Relaxed crystal structures

MnFe4Al3 (P4/mmm), relaxed in PBEsol:
{"group": "P4/mmm", "cell": {"a": 5.644, "c": 2.792}, "sites": [["Mn", "1a", 0, 0, 0], ["Al", "1c", 0.5, 0.5, 0], ["Al", "2f", 0, 0.5, 0], ["Fe", "4k", 0.2428, 0.2428, 0.5]]}

MnFe4Al2Si (P4/mmm), relaxed in PBEsol:
{"group": "P4/mmm", "cell": {"a": 5.584, "c": 2.777}, "sites": [["Mn", "1a", 0, 0, 0], ["Si", "1c", 0.5, 0.5, 0], ["Al", "2f", 0, 0.5, 0], ["Fe", "4k", 0.2535, 0.2535, 0.5]]}

MnFe5Al4 (P4/m), relaxed in PBEsol:
{"group": "P4/m", "cell": {"a": 6.33, "c": 2.798}, "sites": [["Mn", "1a", 0, 0, 0], ["Al", "4j", 0.4008, 0.8027, 0], ["Fe", "4k", 0.2892, 0.098, 0.5], ["Fe", "1d", 0.5, 0.5, 0.5]]}

MnFe3Al2 (Cmmm), relaxed in PBEsol:
{"group": "Cmmm", "cell": {"a": 3.991, "b": 11.911, "c": 2.789}, "sites": [["Mn", "2a", 0, 0, 0], ["Al", "4i", 0, 0.3334, 0], ["Fe", "2c", 0.5, 0, 0.5], ["Fe", "4j", 0, 0.1607, 0.5]]}
